Relaxed structures from a DFT study of atomic N adsorbed on fluorinated rutile SnO2(110), with 4.7 terminal F and 4.7 bridging F per nm²

They can include metastable forms and reference structures, such as a clean host or a free molecule. Learned potentials proposed many of the starting structures, and made any amorphous part.

A slab (F24NO84Sn48, net moment 1 μB), relaxed in r2SCAN+rVV10 with the first 78 atoms held:
157
Lattice="11.7086 0 0 4.0184 10.9974 0 0 0 31" pbc="T T F"
F 2.622 1.834 5.001
F 5.241 3.667 5.001
F 7.865 5.499 5.001
F 10.487 7.33 5.001
F 13.108 9.16 5.001
F 4.019 10.996 5
F 7.162 0.92 5.77
F 9.783 2.751 5.77
F 12.404 4.586 5.769
F 3.317 6.419 5.77
F 5.939 8.251 5.77
F 8.559 10.085 5.769
Sn 11.705 0.003 6.897
Sn 2.618 1.837 6.897
Sn 5.239 3.67 6.898
Sn 7.86 5.502 6.898
Sn 10.481 7.336 6.897
Sn 13.102 9.168 6.897
O 9.626 0.186 7.003
O 4.697 1.655 7.011
O 12.247 2.019 7.004
O 7.318 3.487 7.01
O 3.159 3.853 7.006
O 9.939 5.321 7.011
O 5.781 5.686 7.006
O 12.559 7.154 7.012
O 8.402 7.519 7.005
O 3.473 8.987 7.01
O 11.023 9.352 7.005
O 6.094 10.82 7.011
Sn 5.851 0.004 7.1
Sn 8.472 1.837 7.101
Sn 11.093 3.67 7.098
Sn 13.714 5.503 7.1
Sn 4.627 7.336 7.1
Sn 7.248 9.169 7.099
O 7.161 0.921 8.353
O 9.782 2.755 8.352
O 12.402 4.587 8.352
O 3.316 6.42 8.352
O 5.937 8.254 8.352
O 8.558 10.087 8.352
O 11.704 0.006 8.982
O 2.617 1.838 8.983
O 5.239 3.671 8.984
O 7.86 5.503 8.984
O 10.481 7.336 8.983
O 13.102 9.17 8.983
Sn 1.308 0.92 10.277
Sn 3.929 2.753 10.277
Sn 6.55 4.586 10.278
Sn 9.171 6.419 10.278
Sn 11.792 8.252 10.277
Sn 14.413 10.085 10.277
O 9.217 0.771 10.363
Sn 7.162 0.921 10.416
O 5.106 1.071 10.364
O 11.839 2.604 10.364
Sn 9.783 2.753 10.415
O 7.727 2.903 10.363
O 2.751 4.437 10.364
Sn 12.404 4.586 10.414
O 10.348 4.736 10.364
O 5.373 6.27 10.362
Sn 3.317 6.42 10.415
O 12.969 6.569 10.362
O 7.994 8.103 10.363
Sn 5.938 8.252 10.415
O 3.882 8.402 10.363
O 10.614 9.936 10.362
Sn 8.559 10.085 10.415
O 6.503 10.235 10.362
O 11.706 0.004 11.594
O 2.618 1.837 11.595
O 5.239 3.671 11.595
O 7.86 5.504 11.595
O 10.482 7.336 11.595
O 13.102 9.169 11.594
O 9.787 2.727 12.441
O 12.437 4.573 12.439
O 7.173 0.917 12.472
O 3.332 6.401 12.454
O 5.947 8.24 12.453
O 8.578 10.075 12.459
Sn 2.609 1.825 13.628
Sn 5.237 3.658 13.629
O 9.935 5.379 13.621
Sn 7.879 5.483 13.63
Sn 10.484 7.346 13.626
Sn 13.11 9.16 13.638
Sn 4.019 10.971 13.647
O 9.657 0.152 13.711
O 4.667 1.676 13.684
O 12.252 1.962 13.73
O 7.285 3.51 13.668
Sn 11.105 3.686 13.713
O 3.181 3.807 13.697
O 5.819 5.638 13.703
O 12.542 7.179 13.662
O 8.425 7.476 13.708
O 3.452 8.992 13.657
O 11.06 9.32 13.711
O 6.074 10.838 13.663
Sn 5.862 0.008 13.795
Sn 8.476 1.841 13.808
Sn 2.016 5.504 13.775
Sn 4.643 7.317 13.767
Sn 7.256 9.161 13.768
O 9.712 2.996 14.995
O 12.4 4.588 15.042
O 7.16 0.92 15.121
O 3.339 6.4 15.07
O 5.946 8.233 15.069
O 8.56 10.069 15.071
O 2.603 1.788 15.684
O 5.246 3.619 15.692
O 7.901 5.449 15.701
O 10.493 7.325 15.691
O 13.152 9.074 15.706
O 4.086 10.785 15.72
O 9.627 1.057 16.423
Sn 1.267 0.889 16.926
Sn 3.913 2.705 16.929
Sn 6.554 4.543 16.939
Sn 9.17 6.437 16.939
O 5.023 1.055 17.026
O 11.855 2.585 16.97
O 2.794 4.347 16.998
O 5.429 6.18 17.032
O 12.977 6.541 17.016
O 8.023 8.047 17.027
Sn 11.8 8.214 16.959
Sn 14.508 9.845 17.032
O 7.699 2.904 17.068
Sn 9.774 2.963 17.076
Sn 12.455 4.557 17.128
O 10.383 4.858 17.107
O 3.936 8.28 17.124
O 10.605 9.858 17.092
O 6.47 10.228 17.067
Sn 3.348 6.317 17.157
Sn 5.981 8.197 17.154
Sn 8.534 10.048 17.158
Sn 7.042 0.913 17.266
N 9.057 0.278 17.352
F 2.578 1.813 18.254
F 5.226 3.617 18.259
F 7.892 5.463 18.264
F 10.475 7.323 18.285
F 4.042 10.962 18.295
F 13.146 8.836 18.356
F 9.749 2.52 18.925
F 12.439 4.491 19.027
F 3.353 6.256 19.053
F 6.008 8.155 19.052
F 8.54 10.051 19.057
F 6.857 1.089 19.151

A slab (F24NO84Sn48, net moment 3 μB), relaxed in r2SCAN+rVV10 with the first 78 atoms held:
157
Lattice="11.7086 0 0 4.0184 10.9974 0 0 0 31" pbc="T T F"
F 2.622 1.834 5.001
F 5.241 3.667 5.001
F 7.865 5.499 5.001
F 10.487 7.33 5.001
F 13.108 9.16 5.001
F 4.019 10.996 5
F 7.162 0.92 5.77
F 9.783 2.751 5.77
F 12.404 4.586 5.769
F 3.317 6.419 5.77
F 5.939 8.251 5.77
F 8.559 10.085 5.769
Sn 11.705 0.003 6.897
Sn 2.618 1.837 6.897
Sn 5.239 3.67 6.898
Sn 7.86 5.502 6.898
Sn 10.481 7.336 6.897
Sn 13.102 9.168 6.897
O 9.626 0.186 7.003
O 4.697 1.655 7.011
O 12.247 2.019 7.004
O 7.318 3.487 7.01
O 3.159 3.853 7.006
O 9.939 5.321 7.011
O 5.781 5.686 7.006
O 12.559 7.154 7.012
O 8.402 7.519 7.005
O 3.473 8.987 7.01
O 11.023 9.352 7.005
O 6.094 10.82 7.011
Sn 5.851 0.004 7.1
Sn 8.472 1.837 7.101
Sn 11.093 3.67 7.098
Sn 13.714 5.503 7.1
Sn 4.627 7.336 7.1
Sn 7.248 9.169 7.099
O 7.161 0.921 8.353
O 9.782 2.755 8.352
O 12.402 4.587 8.352
O 3.316 6.42 8.352
O 5.937 8.254 8.352
O 8.558 10.087 8.352
O 11.704 0.006 8.982
O 2.617 1.838 8.983
O 5.239 3.671 8.984
O 7.86 5.503 8.984
O 10.481 7.336 8.983
O 13.102 9.17 8.983
Sn 1.308 0.92 10.277
Sn 3.929 2.753 10.277
Sn 6.55 4.586 10.278
Sn 9.171 6.419 10.278
Sn 11.792 8.252 10.277
Sn 14.413 10.085 10.277
O 9.217 0.771 10.363
Sn 7.162 0.921 10.416
O 5.106 1.071 10.364
O 11.839 2.604 10.364
Sn 9.783 2.753 10.415
O 7.727 2.903 10.363
O 2.751 4.437 10.364
Sn 12.404 4.586 10.414
O 10.348 4.736 10.364
O 5.373 6.27 10.362
Sn 3.317 6.42 10.415
O 12.969 6.569 10.362
O 7.994 8.103 10.363
Sn 5.938 8.252 10.415
O 3.882 8.402 10.363
O 10.614 9.936 10.362
Sn 8.559 10.085 10.415
O 6.503 10.235 10.362
O 11.706 0.004 11.594
O 2.618 1.837 11.595
O 5.239 3.671 11.595
O 7.86 5.504 11.595
O 10.482 7.336 11.595
O 13.102 9.169 11.594
O 3.317 6.42 12.444
O 7.162 0.921 12.466
O 9.782 2.754 12.469
O 12.385 4.574 12.459
O 5.957 8.266 12.46
O 8.558 10.086 12.47
Sn 11.705 0.005 13.633
Sn 2.618 1.837 13.633
Sn 5.239 3.671 13.629
Sn 7.861 5.503 13.633
Sn 10.481 7.337 13.633
Sn 13.103 9.169 13.629
O 9.651 0.151 13.719
O 4.673 1.691 13.72
O 12.27 1.986 13.721
O 7.293 3.523 13.72
O 3.18 3.823 13.699
O 9.916 5.354 13.722
Sn 13.7 5.493 13.722
O 5.803 5.656 13.699
O 12.539 7.183 13.699
Sn 4.642 7.346 13.724
O 8.426 7.486 13.721
O 3.453 9.017 13.699
O 11.049 9.316 13.72
O 6.071 10.853 13.722
Sn 5.852 0.005 13.78
Sn 8.471 1.837 13.78
Sn 11.088 3.666 13.794
Sn 7.254 9.173 13.796
O 3.317 6.419 15.007
O 7.162 0.921 15.089
O 9.782 2.753 15.097
O 12.425 4.599 15.097
O 5.918 8.238 15.1
O 8.56 10.087 15.097
O 2.607 1.867 15.721
O 5.216 3.703 15.717
O 7.837 5.522 15.721
O 10.503 7.318 15.72
O 13.125 9.139 15.717
O 4.024 10.974 15.721
Sn 1.307 0.921 16.964
Sn 3.937 2.748 16.966
Sn 6.552 4.578 16.967
Sn 3.315 6.422 16.994
Sn 9.171 6.421 16.964
Sn 11.789 8.264 16.966
Sn 14.404 10.091 16.969
O 9.239 0.74 17.077
O 5.084 1.103 17.074
O 11.866 2.577 17.093
O 7.704 2.936 17.075
O 10.331 4.772 17.091
O 8.012 8.069 17.09
O 10.637 9.905 17.075
O 6.476 10.264 17.091
Sn 7.161 0.921 17.169
Sn 9.78 2.752 17.176
O 2.805 4.446 17.167
Sn 12.398 4.584 17.175
O 5.345 6.223 17.163
O 12.992 6.615 17.151
Sn 5.943 8.256 17.18
O 3.829 8.394 17.164
Sn 8.562 10.088 17.176
F 2.618 1.854 18.306
F 5.245 3.662 18.318
F 7.846 5.509 18.305
F 10.496 7.33 18.305
F 13.097 9.175 18.317
F 4.016 10.988 18.306
F 7.16 0.924 19.071
F 9.794 2.765 19.078
F 12.482 4.642 19.085
F 5.877 8.203 19.088
F 8.548 10.08 19.078
F 3.252 6.474 19.468
N 3.389 5.371 20.251

A slab (F24NO84Sn48, net moment 3 μB), relaxed in r2SCAN+rVV10 with the first 78 atoms held:
157
Lattice="11.7086 0 0 4.0184 10.9974 0 0 0 31" pbc="T T F"
F 2.622 1.834 5.001
F 5.241 3.667 5.001
F 7.865 5.499 5.001
F 10.487 7.33 5.001
F 13.108 9.16 5.001
F 4.019 10.996 5
F 7.162 0.92 5.77
F 9.783 2.751 5.77
F 12.404 4.586 5.769
F 3.317 6.419 5.77
F 5.939 8.251 5.77
F 8.559 10.085 5.769
Sn 11.705 0.003 6.897
Sn 2.618 1.837 6.897
Sn 5.239 3.67 6.898
Sn 7.86 5.502 6.898
Sn 10.481 7.336 6.897
Sn 13.102 9.168 6.897
O 9.626 0.186 7.003
O 4.697 1.655 7.011
O 12.247 2.019 7.004
O 7.318 3.487 7.01
O 3.159 3.853 7.006
O 9.939 5.321 7.011
O 5.781 5.686 7.006
O 12.559 7.154 7.012
O 8.402 7.519 7.005
O 3.473 8.987 7.01
O 11.023 9.352 7.005
O 6.094 10.82 7.011
Sn 5.851 0.004 7.1
Sn 8.472 1.837 7.101
Sn 11.093 3.67 7.098
Sn 13.714 5.503 7.1
Sn 4.627 7.336 7.1
Sn 7.248 9.169 7.099
O 7.161 0.921 8.353
O 9.782 2.755 8.352
O 12.402 4.587 8.352
O 3.316 6.42 8.352
O 5.937 8.254 8.352
O 8.558 10.087 8.352
O 11.704 0.006 8.982
O 2.617 1.838 8.983
O 5.239 3.671 8.984
O 7.86 5.503 8.984
O 10.481 7.336 8.983
O 13.102 9.17 8.983
Sn 1.308 0.92 10.277
Sn 3.929 2.753 10.277
Sn 6.55 4.586 10.278
Sn 9.171 6.419 10.278
Sn 11.792 8.252 10.277
Sn 14.413 10.085 10.277
O 9.217 0.771 10.363
Sn 7.162 0.921 10.416
O 5.106 1.071 10.364
O 11.839 2.604 10.364
Sn 9.783 2.753 10.415
O 7.727 2.903 10.363
O 2.751 4.437 10.364
Sn 12.404 4.586 10.414
O 10.348 4.736 10.364
O 5.373 6.27 10.362
Sn 3.317 6.42 10.415
O 12.969 6.569 10.362
O 7.994 8.103 10.363
Sn 5.938 8.252 10.415
O 3.882 8.402 10.363
O 10.614 9.936 10.362
Sn 8.559 10.085 10.415
O 6.503 10.235 10.362
O 11.706 0.004 11.594
O 2.618 1.837 11.595
O 5.239 3.671 11.595
O 7.86 5.504 11.595
O 10.482 7.336 11.595
O 13.102 9.169 11.594
O 7.161 0.921 12.454
O 9.783 2.754 12.453
O 12.404 4.588 12.453
O 3.316 6.42 12.453
O 5.938 8.253 12.453
O 8.559 10.086 12.454
Sn 11.705 0.005 13.632
Sn 2.618 1.838 13.632
Sn 5.239 3.671 13.634
Sn 7.859 5.503 13.634
Sn 10.481 7.337 13.632
Sn 13.102 9.169 13.632
O 9.649 0.154 13.683
O 4.674 1.689 13.687
O 12.27 1.987 13.683
O 7.295 3.521 13.684
O 3.183 3.82 13.685
O 9.916 5.354 13.686
O 5.804 5.653 13.683
O 12.537 7.187 13.685
O 8.425 7.486 13.685
O 3.45 9.02 13.684
O 11.047 9.319 13.683
O 6.071 10.853 13.685
Sn 5.851 0.005 13.771
Sn 8.472 1.838 13.771
Sn 11.093 3.671 13.771
Sn 13.715 5.503 13.771
Sn 4.627 7.337 13.771
Sn 7.248 9.169 13.771
O 7.162 0.921 15.065
O 9.783 2.754 15.065
O 12.405 4.586 15.064
O 3.318 6.419 15.065
O 5.938 8.251 15.065
O 8.559 10.084 15.065
O 11.704 0.006 15.694
O 2.615 1.839 15.693
O 5.24 3.675 15.697
O 7.855 5.504 15.697
O 10.481 7.339 15.694
O 13.102 9.171 15.694
Sn 1.307 0.922 16.947
Sn 3.928 2.754 16.943
Sn 9.171 6.421 16.943
Sn 11.792 8.254 16.947
Sn 14.412 10.087 16.947
O 9.24 0.74 17.043
O 5.082 1.103 17.037
O 11.861 2.572 17.042
O 7.703 2.938 17.043
O 2.775 4.406 17.043
Sn 6.549 4.588 16.957
O 10.326 4.77 17.037
O 12.945 6.603 17.038
O 8.015 8.071 17.044
O 3.858 8.436 17.039
O 10.638 9.904 17.043
O 6.48 10.27 17.038
O 5.395 6.239 17.052
Sn 7.16 0.922 17.151
Sn 9.782 2.756 17.151
Sn 12.404 4.587 17.15
Sn 3.315 6.421 17.151
Sn 5.937 8.255 17.151
Sn 8.559 10.086 17.151
F 11.705 0.004 18.277
F 2.618 1.838 18.275
F 5.236 3.659 18.276
F 7.872 5.502 18.276
F 10.481 7.336 18.275
F 13.103 9.169 18.277
F 7.158 0.923 19.049
F 9.782 2.758 19.048
F 12.402 4.59 19.047
F 3.301 6.433 19.049
F 5.931 8.272 19.049
F 8.557 10.088 19.048
N 5.847 5.597 20.478
